Relaxed structures from a DFT study of the aqueous cleavage of the B-N bond of B(OH)2-NHB(NH2)2 (a cluster model of boron nitride) by water (helped by H3PO4); 3 further explicit waters

They can include metastable forms and fragments. Learned potentials proposed many of the starting structures.

The reactants' complex (2 B, 18 H, 3 N, 10 O and 1 P atoms, singlet), relaxed in B3LYP-D4 in a continuum of water:
34
pbc="F F F"
N -0.333 2.269 0.888
B 1.174 2.151 0.626
N 1.981 3.223 1.019
N 1.6 0.946 0.001
B 2.925 0.537 -0.384
O 3.189 -0.66 -0.992
O 3.982 1.39 -0.128
O -4.257 0.34 -0.398
O -0.817 -0.871 -0.313
P -1.407 -1.162 1.057
O -0.757 -2.462 1.687
O -1.283 -0.043 2.055
O -2.937 -1.591 0.88
O -1.885 1.351 -1.387
O 1.056 -2.271 -1.532
O 0.066 -4.317 0.004
H -0.599 3.125 1.384
H -0.868 2.233 -0.003
H 1.615 4.061 1.458
H 2.987 3.218 0.886
H 0.858 0.267 -0.187
H 2.406 -1.234 -1.184
H 4.828 1.025 -0.427
H -4.661 0.979 0.21
H -3.496 0.817 -0.81
H 0.758 -4.867 0.403
H -0.484 -3.191 1.046
H -0.689 1.437 1.434
H -1.737 1.463 -2.338
H -1.446 0.495 -1.136
H 0.308 -1.741 -1.132
H 0.873 -2.311 -2.483
H 0.535 -3.725 -0.634
H -3.485 -0.88 0.429

The products' complex (2 B, 18 H, 3 N, 10 O and 1 P atoms, singlet), relaxed in B3LYP-D4 in a continuum of water:
34
pbc="F F F"
N 1.796 -0.817 1.83
B 0.597 -1.769 1.979
N 0.583 -2.611 3.096
N -0.352 -1.769 0.93
B -1.532 1.669 2.294
O -0.192 1.926 2.34
O -2.226 1.874 3.471
O -0.682 2.486 -4.305
O -0.692 0.63 -1.025
P 0.771 1.27 -1.202
O 1.58 0.207 -2.068
O 0.723 2.538 -2.001
O 1.323 1.361 0.202
O 1.433 -2.337 -1.327
O -2.025 0.375 -3.254
O -2.219 1.238 1.189
H 2.095 -0.425 2.731
H 1.616 -0.012 1.175
H 1.326 -2.637 3.787
H -0.166 -3.274 3.271
H -1.188 -2.343 1.009
H 0.307 1.76 1.499
H -3.171 1.678 3.385
H -0.107 2.543 -3.495
H -0.076 2.282 -5.033
H -1.216 0.493 -1.883
H 1.55 -0.743 -1.742
H 2.608 -1.325 1.454
H 2.271 -2.683 -0.981
H 0.818 -2.347 -0.56
H -1.81 -0.448 -3.72
H -1.581 1.096 -3.774
H -1.665 1.071 0.394
H -0.495 -0.955 0.333

An intermediate (2 B, 18 H, 3 N, 10 O and 1 P atoms, singlet), relaxed in B3LYP-D4 in a continuum of water:
34
pbc="F F F"
N -1.538 0.847 -1.678
B -0.188 0.16 -1.949
N -0.254 -1.203 -2.375
N 0.98 0.877 -1.699
B 1.195 2.13 -0.88
O 2.439 2.762 -1.246
O 0.008 2.965 -0.898
O 3.553 0.3 1.121
O -0.075 -2.524 0.107
P 0.455 -1.705 1.375
O 1.945 -1.802 1.513
O -0.121 -0.298 1.324
O -0.196 -2.524 2.572
O -2.708 -0.233 0.75
O -2.844 -2.52 2.323
O 1.383 1.705 0.663
H -2.144 0.853 -2.507
H -1.354 1.825 -1.384
H -1.111 -1.568 -2.787
H 0.572 -1.627 -2.794
H 1.844 0.375 -1.898
H 2.599 3.564 -0.73
H 0.042 3.671 -0.238
H -2.952 -1.707 1.773
H 4.068 0.143 0.315
H -0.133 -2.021 -0.754
H -3.151 0.516 1.176
H -2.071 0.386 -0.909
H -1.754 -0.183 1.04
H 3.009 -0.526 1.252
H -1.202 -2.55 2.539
H -3.321 -2.335 3.146
H 0.738 0.966 0.928
H 2.287 1.281 0.809

An intermediate (2 B, 18 H, 3 N, 10 O and 1 P atoms, singlet), relaxed in B3LYP-D4 in a continuum of water:
34
pbc="F F F"
N 2.424 0.206 -0.546
B 1.599 0.477 -1.815
N 1.758 -0.486 -2.867
N 0.677 1.514 -1.781
B 0.11 2.307 -0.599
O -1.15 1.583 -0.156
O 1.011 2.308 0.58
O -2.226 -0.175 2.813
O -0.075 -2.395 -1.859
P -0.557 -1.958 -0.415
O 0.602 -1.661 0.488
O -1.558 -0.786 -0.551
O -1.39 -3.217 0.006
O 0.433 0.288 2.411
O -2.621 -2.805 2.234
O -0.201 3.658 -1.054
H 2.301 1.001 0.105
H 3.42 0.031 -0.718
H 2.634 -0.999 -2.952
H 1.365 -0.272 -3.783
H 0.132 1.629 -2.635
H -1.416 1.829 0.743
H 1.531 3.122 0.622
H -2.466 -1.85 2.47
H -2.715 0.334 2.148
H 0.591 -1.765 -2.269
H 0.519 -0.449 1.762
H 2.011 -0.626 -0.073
H 0.639 1.086 1.875
H -1.274 0.066 2.668
H -1.88 -3.096 0.897
H -2.246 -3.316 2.969
H -1.301 0.264 -0.346
H -0.68 4.151 -0.373

An intermediate (2 B, 18 H, 3 N, 10 O and 1 P atoms, singlet), relaxed in B3LYP-D4 in a continuum of water:
34
pbc="F F F"
N -1.504 -1.883 0.321
B -1.53 -0.978 1.418
N -2.53 -0.976 2.405
N -0.448 0.084 1.484
B 1.015 -0.41 1.952
O 0.798 -1.166 3.168
O 1.534 -1.203 0.824
O 2.994 2.431 0.39
O 2.231 1.79 -1.962
P 0.943 0.9 -1.993
O -0.149 1.415 -1.108
O 1.332 -0.581 -1.641
O 0.61 0.875 -3.521
O -2.539 0.093 -1.617
O -1.526 -0.466 -4.06
O 1.887 0.75 2.146
H -0.649 -2.018 -0.211
H -2.364 -0.674 -1.029
H -2.568 -0.296 3.156
H -3.271 -1.668 2.439
H -0.727 0.828 2.131
H 1.638 -1.413 3.579
H 2.442 -1.494 0.992
H 2.558 1.81 1.041
H 2.677 3.316 0.625
H 2.536 2.066 -1.017
H -0.34 0.548 0.562
H -2.098 -2.708 0.323
H -1.773 0.681 -1.421
H -2.018 -0.319 -3.206
H -0.229 0.346 -3.779
H -2.071 -0.057 -4.75
H 1.729 1.181 2.998
H 1.41 -0.804 -0.639

An intermediate (2 B, 18 H, 3 N, 10 O and 1 P atoms, singlet), relaxed in B3LYP-D4 in a continuum of water:
34
pbc="F F F"
N -1.68 -1.985 -0.402
B -1.974 -1.206 0.757
N -3.172 -1.314 1.477
N -0.957 -0.168 1.196
B 0.328 -0.702 2.009
O 1.051 0.362 2.601
O -0.119 -1.692 2.934
O 3.728 2.243 -0.819
O 2.031 1.415 -2.659
P 0.869 0.559 -2
O 0.056 1.369 -1.017
O 1.456 -0.711 -1.397
O 0.027 0.223 -3.297
O 1.597 2.474 0.875
O -2.418 -0.525 -2.747
O 1.236 -1.416 0.943
H -0.723 -2.054 -0.74
H -2.266 -0.997 -1.889
H -3.391 -0.735 2.281
H -3.888 -1.998 1.256
H -1.407 0.516 1.813
H 1.278 1.102 1.997
H 0.533 -1.839 3.633
H 3.055 2.437 -0.119
H 4.137 3.097 -1.027
H 2.723 1.733 -1.998
H -0.621 0.382 0.376
H -2.208 -2.837 -0.573
H 0.958 2.166 0.176
H 1.281 3.343 1.166
H -0.928 -0.052 -3.107
H -2.973 0.238 -2.522
H 1.056 -2.37 0.9
H 1.326 -1.059 -0.079
